Relaxed crystal structures

CsHgCl3 (Pm-3m), relaxed in r2SCAN:
{"group": "Pm-3m", "cell": {"a": 5.325}, "sites": [["Cs", "1a", 0, 0, 0], ["Hg", "1b", 0.5, 0.5, 0.5], ["Cl", "3c", 0, 0.5, 0.5]]}

RbGeBr3 (Pm-3m), relaxed in r2SCAN:
{"group": "Pm-3m", "cell": {"a": 5.499}, "sites": [["Rb", "1a", 0, 0, 0], ["Ge", "1b", 0.5, 0.5, 0.5], ["Br", "3c", 0, 0.5, 0.5]]}

CsGeBr3 (Pm-3m), relaxed in r2SCAN:
{"group": "Pm-3m", "cell": {"a": 5.543}, "sites": [["Cs", "1a", 0, 0, 0], ["Ge", "1b", 0.5, 0.5, 0.5], ["Br", "3c", 0, 0.5, 0.5]]}
